Relaxed structures from a DFT study of these cases:
- N on O's site with added H near the interface of amorphous Al2O3 on amorphous InGaZnO4
- N on O's site near the interface of amorphous Al2O3 on amorphous InGaZnO4

They can include metastable forms and reference structures, such as a clean host or a free molecule. Learned potentials proposed many of the starting structures, and made any amorphous part.

A periodic cell (Al52Ga20HIn20NO157Zn20), relaxed in r2SCAN:
271
Lattice="11 0 0 0 11 0 0 0 25.6374" pbc="T T T"
O 7.586 9.472 0.243
Ga 8.258 3.64 0.271
O 0.233 9.916 0.266
In 2.542 3.954 0.493
Zn 6.911 0.228 0.649
O 5.697 7.173 0.633
Zn 3.539 0.549 0.655
O 8.963 5.224 0.897
Ga 5.68 5.291 1.047
In 3.558 7.51 1.059
O 1.4 7.727 1.125
O 5.909 3.226 1.182
In 10.918 6.161 1.178
In 9.367 8.987 1.191
O 3.834 5.379 1.308
O 3.104 2.215 1.622
O 9.046 2.614 1.639
Zn 10.949 2.895 1.639
O 3.353 9.822 1.568
O 0.419 0.98 1.766
Zn 1.473 9.648 1.82
O 0.911 4.465 2.193
O 5.815 0.287 2.307
Ga 5.856 2.096 2.575
N 9.585 7.393 2.612
O 8.832 10.587 2.587
Zn 8.471 5.689 2.72
O 6.415 5.573 2.859
Ga 10.428 0.291 3.14
O 4.317 7.726 3.053
Ga 2.898 2.015 3.416
In 4.35 9.909 3.429
Zn 8.878 2.819 3.547
O 0.475 9.723 3.519
O 1.196 6.726 3.744
O 7.175 2.036 3.873
O 4.649 2.676 3.884
Ga 1.414 4.88 3.949
Ga 10.812 7.936 3.929
Zn 5.056 4.662 3.995
O 2.98 0.36 4.153
O 9.258 4.565 4.214
In 6.033 7.323 4.22
Zn 2.969 7.137 4.325
In 7.493 10.898 4.256
O 1.719 3.01 4.363
H 8.573 7.182 4.423
O 6.111 9.375 4.397
O 10.146 1.454 4.556
O 3.283 5.189 4.581
Zn 1.685 10.163 5.021
O 7.931 7.009 5.147
O 3.085 8.856 5.161
Ga 5.772 2.387 5.504
O 6.244 4.204 5.549
Zn 0.174 2.893 5.63
O 8.831 10.102 5.699
O 10.707 8.086 5.752
O 0.855 4.867 5.858
O 6.658 0.885 6.026
In 8.363 4.886 6.016
O 5.167 6.828 6.103
In 2.817 4.013 6.342
O 4.171 2.307 6.564
In 9.863 0.56 6.71
Zn 0.356 6.51 6.692
O 0.931 10.731 6.733
In 8.83 8.302 6.822
O 9.712 2.689 7.037
In 4.003 8.297 6.953
Zn 2.787 0.895 7.071
O 1.509 2.509 7.164
Zn 5.677 5.378 7.368
O 9.454 6.243 7.378
O 4.237 10.391 7.354
O 1.843 7.629 7.586
O 7.442 4.441 7.838
Ga 0.903 9.236 7.849
In 6.435 10.836 7.774
O 7.067 8.81 7.87
O 4.009 4.504 8.003
O 8.488 0.426 8.368
Ga 4.402 2.714 8.522
O 10.201 8.911 8.512
In 8.084 2.569 8.562
O 6.068 1.897 8.65
In 0.268 3.097 8.769
Zn 8.558 5.544 9.04
O 3.332 1.177 9.089
O 4.234 8.311 9.076
Ga 3.894 10.208 9.243
O 5.945 6.104 9.276
O 1.981 9.747 9.332
O 10.946 1.106 9.377
Zn 2.282 7.56 9.558
O 9.48 3.855 9.657
In 6.326 8.142 9.701
O 5.675 10.424 9.915
Zn 1.64 0.543 10.004
O 1.693 3.924 10.011
Ga 10.021 7.936 10.11
O 8.349 7.089 10.231
Ga 4.711 5.275 10.333
In 9.399 0.202 10.396
O 4.536 3.407 10.375
O 0.51 6.941 10.395
Zn 6.015 1.386 10.572
O 7.956 1.718 10.66
O 3.21 6.379 10.764
Ga 2.873 3.01 11.181
O 9.765 9.375 11.288
O 2.153 1.393 11.628
In 1.218 5.342 11.617
In 9.18 3.028 11.71
O 3.411 9.341 11.799
O 5.434 5.913 12.02
Zn 7.513 6.355 11.979
Ga 4.228 7.494 11.969
O 5.921 8.452 11.972
O 5.176 1.234 12.267
O 10.996 3.659 12.288
Zn 5.047 10.322 12.301
O 8.123 4.635 12.442
O 10.09 1.008 12.467
O 2.824 4.202 12.561
Ga 0.894 1.249 12.936
Ga 9.809 8.944 13.095
O 8.31 7.784 13.235
Ga 2.295 9.12 13.281
Zn 4.357 4.874 13.425
O 0.546 8.282 13.405
O 3.246 7.353 13.491
O 0.554 5.626 13.635
Ga 5.948 2.021 13.693
O 7.814 2.193 13.743
Ga 6.693 8.457 13.793
O 1.506 10.753 13.841
O 5.883 3.826 14.011
Al 0.06 4 14.09
Al 7.736 4.089 14.072
O 6.262 10.214 14.053
O 0.81 2.388 14.339
Al 0.634 6.997 14.644
O 9.512 9.99 14.568
In 9.318 1.102 14.772
O 9.412 3.816 14.849
O 7.446 5.608 15.039
O 3.094 9.247 15.076
O 5.717 7.624 15.219
O 4.117 5.701 15.325
Al 3.63 7.521 15.309
O 5.33 1.461 15.382
O 10.194 7.271 15.608
Al 1.918 10.455 15.59
O 1.966 6.781 15.73
Al 6.185 10.936 15.668
O 3.052 3.391 15.779
Al 5.811 5.718 15.831
O 0.669 4.258 15.996
Al 8.632 6.516 16.045
Al 1.38 2.508 16.063
Al 2.447 5.049 16.055
Al 9.815 9.015 16.058
O 7.831 0.319 16.213
O 2.228 0.995 16.287
O 8.164 8.279 16.325
O 0.46 9.691 16.35
Al 4.58 2.771 16.397
O 10.497 1.88 16.494
Al 9.774 3.577 16.671
O 5.721 4.123 16.771
O 5.515 9.76 16.785
Al 6.501 8.237 16.933
O 8.045 2.822 17.233
O 8.911 5.161 17.183
O 3.945 7.671 17.278
O 6.641 6.411 17.363
Al 7.257 4.341 17.622
O 2.721 10.177 17.701
Al 7.878 1.161 17.77
O 2.502 5.21 17.829
Al 4.175 9.318 17.842
O 4.268 1.95 17.911
O 1.521 2.595 18.033
Al 2.615 1.057 18.132
Al 0.981 9.601 18.064
Al 2.715 6.878 18.32
O 10.303 3.53 18.483
O 1.358 7.959 18.537
O 10.169 9.11 18.529
O 6.459 0.544 18.63
Al 10.862 1.801 18.628
Al 1.147 4.312 18.648
O 6.741 8.518 18.706
O 0.85 0.224 18.813
O 9.298 0.828 18.757
O 0.109 5.759 18.871
Al 7.194 6.804 19.149
Al 9.448 5.061 19.212
O 7.458 4.757 19.328
O 8.933 6.849 19.323
Al 10.688 7.452 19.263
Al 5.089 1.524 19.456
O 4.539 9.351 19.623
Al 9.459 10.309 19.645
Al 6.362 9.98 19.789
O 3.318 0.897 19.876
O 3.437 6.747 19.935
O 1.865 4.254 20.341
O 5.928 6.4 20.333
O 0.43 1.937 20.43
O 5.959 2.817 20.426
O 7.974 10.185 20.503
Al 0.953 0.216 20.706
Al 4.826 7.773 20.738
Al 6.13 4.634 20.776
O 2.042 9.769 20.828
O 5.547 0.363 20.867
O 9.772 4.708 20.935
Al 3.732 10.476 20.941
O 0.098 7.484 20.991
Al 2.933 5.489 21.06
O 10.427 10.378 21.07
O 6.186 8.787 21.449
Al 1.281 3.008 21.479
O 4.359 4.581 21.628
Al 6.57 1.671 21.791
Al 0.047 5.79 21.822
Al 1.646 8.191 21.771
O 3.599 8.275 21.995
Al 7.58 9.616 22.131
O 8.236 2.334 22.194
O 1.817 6.301 22.157
O 7.171 4.864 22.277
Al 8.85 4.193 22.373
O 0.984 0.488 22.514
O 2.679 2.458 22.488
O 0.451 4 22.646
O 3.849 10.94 22.754
Al 4.121 3.378 22.911
Al 10.59 10.246 22.864
O 6.98 0.112 22.997
O 9.045 9.067 22.974
O 5.591 2.408 23.106
O 9.763 5.938 23.081
Al 2.447 0.861 23.305
O 0.76 8.882 23.269
O 5.009 6.46 23.559
Al 4.134 7.932 23.625
Al 6.554 5.763 23.689
Al 5.338 10.842 23.729
Al 8.682 1.695 23.808
Al 9.266 7.459 23.773
O 9.292 3.504 24.139
O 9.979 0.522 24.155
O 7.563 7.159 24.191
O 5.363 9.137 24.248
Al 0.06 3.941 24.336
O 4.03 3.472 24.681
O 2.814 8.064 24.75
O 2.114 0.543 24.965
Al 5.699 2.673 25.001
O 6.618 4.569 25.038
Al 1.014 8.41 25.016
O 7.496 1.942 25.144
O 5.187 0.831 25.208
O 0.97 5.143 25.23
O 10.275 7.66 25.21
Al 6.562 8.229 25.202
O 0.525 2.571 25.351
Al 0.407 0.734 25.52

A periodic cell (Al52Ga20HIn20NO157Zn20, charge +1, net moment 1 μB), relaxed in r2SCAN:
271
Lattice="11 0 0 0 11 0 0 0 25.6374" pbc="T T T"
Ga 8.239 3.625 0.058
O 7.596 9.435 0.229
O 0.241 9.876 0.249
In 2.575 3.952 0.484
O 5.729 7.148 0.641
Zn 6.798 0.103 0.685
Zn 3.516 0.531 0.665
O 9.012 5.056 1.013
Ga 5.686 5.266 1.064
In 3.595 7.515 1.056
O 1.434 7.709 1.115
O 5.858 3.201 1.162
In 10.994 6.147 1.22
In 9.382 8.969 1.176
O 3.844 5.378 1.303
O 3.042 2.199 1.624
Zn 0.068 2.859 1.613
O 9.098 2.892 1.623
O 3.356 9.797 1.57
O 0.307 0.948 1.718
Zn 1.478 9.62 1.808
O 0.933 4.447 2.212
O 5.726 0.286 2.291
Ga 5.881 2.085 2.571
N 9.606 7.353 2.579
O 8.826 10.56 2.586
Zn 8.461 5.698 2.795
O 6.429 5.549 2.866
O 4.34 7.712 3.056
Ga 10.427 0.245 3.162
Ga 2.923 2.009 3.433
In 4.351 9.895 3.443
O 0.482 9.691 3.509
Zn 8.926 2.815 3.6
O 1.213 6.706 3.713
O 7.25 1.973 3.79
O 4.679 2.656 3.888
Ga 10.819 7.899 3.92
Zn 5.079 4.652 4.033
Ga 1.434 4.862 3.969
O 2.969 0.341 4.141
O 9.266 4.568 4.238
In 6.042 7.319 4.238
Zn 2.983 7.119 4.321
In 7.532 10.882 4.3
O 1.738 2.995 4.38
O 6.138 9.371 4.38
O 10.164 1.458 4.529
H 8.593 7.172 4.488
O 3.298 5.175 4.591
Zn 1.689 10.136 5.024
O 7.926 6.988 5.179
O 3.098 8.838 5.158
Ga 5.735 2.372 5.543
Zn 0.187 2.867 5.643
O 6.275 4.159 5.553
O 10.685 8.044 5.731
O 8.878 10.121 5.739
O 0.859 4.862 5.86
O 6.638 0.875 6.008
In 8.391 4.848 6.062
O 5.169 6.807 6.108
In 2.808 4.013 6.367
O 4.143 2.295 6.572
Zn 0.356 6.5 6.714
O 0.953 10.709 6.737
In 9.901 0.554 6.811
In 8.837 8.297 6.844
O 9.686 2.696 7.023
In 4.008 8.284 6.963
Zn 2.776 0.878 7.09
O 1.493 2.505 7.179
Zn 5.685 5.383 7.398
O 9.466 6.229 7.402
O 4.232 10.377 7.364
O 1.845 7.619 7.587
In 6.422 10.829 7.776
O 7.435 4.443 7.866
O 7.059 8.8 7.864
Ga 0.92 9.227 7.877
O 4.016 4.496 8.006
O 8.458 0.419 8.388
Ga 4.391 2.708 8.54
O 10.209 8.906 8.515
O 6.056 1.887 8.642
In 8.07 2.566 8.584
In 0.263 3.104 8.788
O 3.326 1.169 9.091
Zn 8.56 5.541 9.068
O 4.231 8.295 9.081
O 10.924 1.07 9.287
O 5.949 6.104 9.295
Ga 3.89 10.191 9.262
O 1.982 9.743 9.352
Zn 2.292 7.532 9.565
O 9.48 3.844 9.668
In 6.332 8.143 9.712
O 5.675 10.412 9.912
Zn 1.619 0.553 9.982
O 1.696 3.924 10.018
Ga 10.03 7.934 10.125
O 8.354 7.093 10.241
In 9.398 0.203 10.409
O 4.538 3.4 10.385
Ga 4.725 5.266 10.359
O 0.517 6.931 10.396
Zn 6.012 1.367 10.573
O 7.946 1.722 10.665
O 3.218 6.362 10.779
Ga 2.874 3.007 11.19
O 9.771 9.371 11.296
O 2.136 1.392 11.606
In 1.222 5.339 11.635
In 9.174 3.021 11.729
O 3.425 9.33 11.792
O 5.442 5.902 12.04
Zn 7.525 6.359 11.995
Ga 4.239 7.484 11.978
O 5.934 8.441 11.978
O 5.177 1.222 12.27
O 10.998 3.652 12.297
Zn 5.051 10.311 12.323
O 10.098 0.999 12.414
O 8.131 4.637 12.454
O 2.822 4.187 12.577
Ga 0.887 1.243 12.922
Ga 9.818 8.948 13.109
O 8.324 7.782 13.25
Ga 2.299 9.107 13.268
Zn 4.363 4.856 13.435
O 0.551 8.274 13.408
O 3.244 7.346 13.491
O 0.555 5.618 13.649
Ga 5.964 2.007 13.688
O 7.834 2.183 13.74
Ga 6.705 8.451 13.803
O 1.512 10.746 13.814
O 5.893 3.81 14.014
Al 0.056 3.991 14.1
Al 7.738 4.086 14.081
O 6.271 10.207 14.056
O 0.764 2.352 14.348
O 9.526 9.995 14.587
Al 0.64 6.996 14.653
In 9.325 1.101 14.799
O 9.411 3.809 14.863
O 7.449 5.605 15.048
O 3.103 9.247 15.067
O 5.72 7.62 15.224
O 4.122 5.696 15.323
Al 3.634 7.519 15.307
O 5.339 1.454 15.377
O 10.206 7.269 15.625
Al 1.919 10.454 15.557
O 1.974 6.776 15.736
Al 6.19 10.93 15.669
O 3.053 3.379 15.764
Al 5.812 5.719 15.835
O 0.675 4.243 15.996
Al 2.453 5.04 16.048
Al 8.642 6.512 16.044
Al 1.382 2.495 16.062
Al 9.826 9.012 16.089
O 7.832 0.317 16.223
O 2.231 0.981 16.279
O 8.167 8.273 16.325
O 0.484 9.684 16.337
Al 4.586 2.768 16.382
O 10.499 1.871 16.52
Al 9.777 3.573 16.682
O 5.722 4.12 16.77
O 5.527 9.758 16.792
Al 6.507 8.232 16.935
O 8.046 2.821 17.246
O 8.916 5.158 17.191
O 3.956 7.67 17.278
O 6.642 6.407 17.372
Al 7.258 4.344 17.621
O 2.74 10.177 17.719
Al 7.88 1.16 17.777
O 2.513 5.198 17.823
Al 4.189 9.314 17.845
O 4.272 1.941 17.896
O 1.531 2.579 18.032
Al 1.004 9.594 18.046
Al 2.625 1.045 18.121
Al 2.724 6.868 18.307
O 10.314 3.521 18.487
O 1.368 7.952 18.529
O 10.168 9.095 18.48
O 6.462 0.539 18.644
Al 10.867 1.787 18.617
Al 1.158 4.298 18.639
O 6.75 8.516 18.712
O 0.851 0.206 18.811
O 9.298 0.817 18.762
O 0.121 5.745 18.872
Al 7.209 6.802 19.146
Al 9.458 5.051 19.212
Al 10.701 7.44 19.244
O 7.457 4.76 19.328
O 8.947 6.841 19.328
Al 5.085 1.517 19.437
O 4.56 9.357 19.634
Al 9.471 10.286 19.62
Al 6.379 9.982 19.789
O 3.349 0.884 19.872
O 3.455 6.738 19.924
O 1.884 4.235 20.33
O 5.949 6.414 20.347
O 0.439 1.915 20.431
O 5.94 2.839 20.39
O 7.994 10.16 20.499
Al 0.951 0.195 20.7
Al 4.834 7.774 20.731
Al 6.137 4.649 20.759
O 2.052 9.756 20.826
O 5.591 0.377 20.899
O 9.775 4.672 20.932
Al 3.731 10.461 20.938
Al 2.946 5.476 21.045
O 0.118 7.471 20.97
O 10.437 10.337 21.051
Al 1.293 2.994 21.466
O 6.185 8.8 21.475
O 4.372 4.575 21.634
Al 6.55 1.732 21.721
Al 0.06 5.772 21.802
Al 1.659 8.163 21.754
O 3.608 8.258 21.988
O 1.832 6.284 22.143
Al 7.615 9.574 22.116
O 8.217 2.284 22.191
O 7.179 4.825 22.266
Al 8.858 4.133 22.363
O 0.982 0.446 22.517
O 2.687 2.424 22.476
O 0.478 3.989 22.636
O 3.859 10.916 22.748
Al 10.608 10.191 22.84
Al 4.122 3.352 22.894
O 9.066 9.022 22.959
O 7.091 0.088 23.075
O 5.588 2.36 23.098
O 9.801 5.944 23.056
Al 2.447 0.831 23.301
O 0.769 8.834 23.263
O 5.04 6.46 23.573
Al 4.149 7.922 23.614
Al 8.47 1.362 23.72
Al 6.576 5.743 23.666
Al 5.358 10.825 23.701
Al 9.301 7.433 23.766
O 9.934 0.431 24.124
O 9.284 3.578 24.108
O 7.601 7.115 24.201
O 5.389 9.124 24.236
Al 0.056 3.915 24.314
O 4.038 3.448 24.665
O 2.837 8.049 24.746
O 2.103 0.519 24.961
Al 5.67 2.618 25.008
O 6.641 4.563 25.035
Al 1.034 8.373 25.007
O 7.494 1.903 25.146
O 5.176 0.791 25.196
O 10.286 7.606 25.229
Al 6.576 8.187 25.18
O 0.475 2.52 25.31
O 0.971 5.093 25.251
Al 0.37 0.693 25.47

A periodic cell (Al52Ga20HIn20NO157Zn20), relaxed in r2SCAN:
271
Lattice="11 0 0 0 11 0 0 0 25.6374" pbc="T T T"
O 7.615 9.557 0.162
O 0.312 9.961 0.25
Ga 8.385 3.869 0.318
In 2.657 3.935 0.503
Zn 3.607 0.482 0.677
O 5.773 7.268 0.724
Zn 7.107 0.334 0.768
In 9.441 9.115 0.992
Ga 5.744 5.357 1.115
In 3.635 7.56 1.077
O 5.858 3.264 1.152
O 9.192 5.385 1.159
O 1.435 7.788 1.155
O 3.89 5.428 1.295
In 0.172 6.13 1.308
O 9.077 2.734 1.624
Zn 10.968 2.951 1.577
O 3.294 9.808 1.631
O 0.446 1.039 1.719
O 3.224 2.163 1.658
Zn 1.404 9.653 1.926
O 1.129 4.337 2.133
O 5.768 0.304 2.338
O 8.697 10.82 2.321
Ga 5.622 2.142 2.525
N 9.072 7.893 2.773
O 6.408 5.587 2.92
H 8.141 8.3 2.908
Ga 10.28 0.481 2.991
Zn 8.528 5.914 2.963
O 4.205 7.668 3.141
Ga 2.789 2.016 3.428
Zn 8.701 2.969 3.502
O 0.754 6.588 3.522
In 4.218 9.846 3.519
O 0.239 9.887 3.521
O 7.026 2.138 3.79
O 4.514 2.733 3.911
Zn 4.919 4.737 3.984
Ga 1.296 4.846 3.958
In 7.296 10.967 4.04
Zn 2.543 7.174 4.06
O 2.881 0.358 4.173
O 9.262 4.596 4.281
Ga 10.009 8.604 4.257
O 1.583 2.973 4.381
In 5.957 7.293 4.38
O 6.018 9.372 4.404
O 9.974 1.54 4.463
O 3.129 5.247 4.56
Zn 1.534 10.23 5.02
O 2.805 8.794 5.088
O 8.832 9.931 5.231
O 7.819 6.959 5.258
Ga 5.714 2.423 5.46
O 6.12 4.246 5.548
Zn 0.064 2.959 5.672
O 6.621 0.874 5.915
O 0.807 4.876 5.888
O 10.608 8.177 5.923
In 8.212 4.998 6.006
O 4.989 6.818 6.189
In 2.77 4.029 6.344
In 9.671 0.531 6.39
O 4.141 2.299 6.568
Zn 0.245 6.491 6.684
O 0.706 10.747 6.701
In 3.721 8.24 6.908
In 8.629 8.165 6.855
O 9.673 2.598 7.026
Zn 2.704 0.928 7.067
O 1.466 2.508 7.161
O 4.067 10.361 7.257
Zn 5.594 5.378 7.401
O 9.416 6.224 7.465
O 1.671 7.638 7.609
In 6.249 10.829 7.656
O 7.375 4.406 7.838
Ga 0.702 9.243 7.812
O 6.973 8.844 7.864
O 3.939 4.479 8.017
O 8.393 0.352 8.064
In 8.054 2.516 8.504
Ga 4.368 2.695 8.532
O 6.035 1.845 8.625
O 10.024 8.993 8.629
In 0.221 3.011 8.793
O 4.104 8.312 9.024
O 3.272 1.146 9.086
Zn 8.512 5.452 9.085
Ga 3.784 10.197 9.179
O 5.862 6.107 9.281
O 1.853 9.743 9.278
O 10.887 1.1 9.561
Zn 2.189 7.597 9.587
O 9.413 3.753 9.654
In 6.198 8.14 9.683
O 5.596 10.381 9.799
In 9.308 10.875 9.937
O 1.667 3.86 10.003
Zn 1.587 0.478 10.102
O 8.27 7.036 10.231
Ga 9.941 7.857 10.172
O 4.517 3.389 10.361
Ga 4.648 5.259 10.355
O 0.45 6.896 10.39
Zn 6.064 1.241 10.544
O 8.027 1.457 10.547
O 3.159 6.392 10.764
Ga 2.863 2.966 11.177
O 9.732 9.354 11.294
In 1.188 5.289 11.59
O 2.158 1.358 11.678
In 9.172 2.797 11.717
O 3.345 9.346 11.801
O 5.405 5.913 12.021
Zn 7.498 6.256 11.975
Ga 4.184 7.489 11.973
O 5.856 8.477 11.951
O 5.19 1.213 12.232
O 10.935 3.652 12.257
O 8.109 4.51 12.375
Zn 4.96 10.319 12.37
O 2.841 4.204 12.512
O 10.108 1.045 12.76
Ga 0.928 1.256 13.031
Ga 9.785 8.943 13.099
O 8.286 7.75 13.2
Ga 2.273 9.119 13.316
Zn 4.337 4.867 13.442
O 0.536 8.274 13.401
O 3.239 7.356 13.511
O 0.599 5.597 13.631
Ga 5.924 2.023 13.674
O 7.781 2.167 13.733
Ga 6.679 8.442 13.754
O 1.529 10.75 13.911
O 5.872 3.828 14.014
Al 0.061 3.98 14.044
Al 7.752 4.048 14.042
O 6.242 10.196 14.049
O 1.003 2.506 14.329
Al 0.662 6.977 14.628
O 9.494 9.936 14.594
In 9.317 1.075 14.781
O 9.439 3.783 14.833
O 7.48 5.579 15.022
O 3.133 9.246 15.094
O 5.75 7.614 15.217
O 4.139 5.706 15.337
Al 3.654 7.519 15.323
O 5.326 1.452 15.371
O 10.221 7.237 15.592
Al 1.967 10.449 15.646
O 1.983 6.786 15.739
Al 6.196 10.934 15.658
O 3.09 3.413 15.827
Al 5.843 5.699 15.819
Al 8.658 6.494 16.035
Al 1.425 2.527 16.076
O 0.677 4.271 16.076
Al 2.461 5.059 16.081
Al 9.855 8.976 16.053
O 7.838 0.321 16.212
O 2.271 1.008 16.311
Al 4.616 2.771 16.407
O 8.21 8.25 16.359
O 0.489 9.673 16.375
O 10.553 1.878 16.473
Al 9.842 3.582 16.661
O 5.766 4.111 16.771
O 5.553 9.758 16.792
Al 6.536 8.228 16.93
O 8.095 2.816 17.239
O 8.949 5.154 17.184
O 3.979 7.677 17.288
O 6.67 6.399 17.361
Al 7.303 4.332 17.622
O 2.756 10.177 17.706
Al 7.923 1.159 17.77
O 4.323 1.951 17.931
O 2.541 5.224 17.852
Al 4.216 9.321 17.852
Al 2.661 1.07 18.148
O 1.563 2.596 18.06
Al 1.01 9.598 18.087
Al 2.758 6.888 18.335
O 10.34 3.529 18.5
O 6.512 0.546 18.646
Al 10.91 1.807 18.643
Al 1.182 4.318 18.647
O 1.401 7.962 18.568
O 10.217 9.112 18.573
O 6.768 8.513 18.712
O 0.897 0.225 18.836
O 9.347 0.829 18.757
O 0.148 5.762 18.906
Al 7.233 6.8 19.144
Al 9.484 5.061 19.216
O 7.497 4.755 19.333
O 8.97 6.849 19.327
Al 10.722 7.456 19.282
Al 5.151 1.536 19.475
O 4.582 9.363 19.638
Al 9.514 10.323 19.665
Al 6.414 9.985 19.793
O 3.361 0.914 19.896
O 3.498 6.754 19.94
O 1.92 4.259 20.346
O 5.988 6.408 20.358
O 0.481 1.945 20.451
O 6.027 2.821 20.468
O 8.025 10.189 20.515
Al 1.017 0.229 20.721
Al 4.879 7.783 20.741
Al 6.193 4.646 20.803
O 5.598 0.372 20.877
O 2.107 9.78 20.863
O 9.796 4.735 20.951
O 0.134 7.507 21.012
Al 3.797 10.502 20.952
Al 2.986 5.496 21.059
O 10.482 10.407 21.091
Al 1.338 3.022 21.487
O 6.235 8.795 21.465
O 4.42 4.606 21.646
Al 6.641 1.67 21.831
Al 0.089 5.81 21.811
Al 1.698 8.197 21.781
O 3.652 8.237 22.017
Al 7.63 9.629 22.144
O 1.859 6.304 22.152
O 8.308 2.374 22.273
O 7.223 4.885 22.332
Al 8.91 4.226 22.405
O 1.046 0.506 22.539
O 2.741 2.487 22.507
O 0.479 4.014 22.64
O 3.913 10.951 22.765
Al 4.196 3.396 22.922
Al 10.649 10.276 22.876
O 7.017 0.117 23
O 9.111 9.109 22.997
O 5.66 2.42 23.137
O 9.829 5.968 23.102
Al 2.521 0.882 23.31
O 0.81 8.894 23.284
Al 4.179 7.91 23.646
Al 6.644 5.805 23.744
O 5.072 6.445 23.676
Al 9.339 7.497 23.782
Al 5.395 10.837 23.757
Al 8.757 1.774 23.896
O 10.044 0.572 24.195
O 9.367 3.594 24.228
O 7.63 7.227 24.2
Al 0.164 4.013 24.34
O 5.379 9.134 24.257
O 4.126 3.495 24.687
O 2.861 8.063 24.776
O 2.199 0.564 24.971
Al 5.745 2.607 25.036
Al 1.081 8.428 25.024
O 5.238 0.813 25.239
O 7.544 1.992 25.188
O 6.831 4.738 25.188
O 1.086 5.197 25.235
O 10.334 7.687 25.243
Al 6.598 8.274 25.214
O 0.636 2.619 25.316
Al 0.495 0.787 25.487
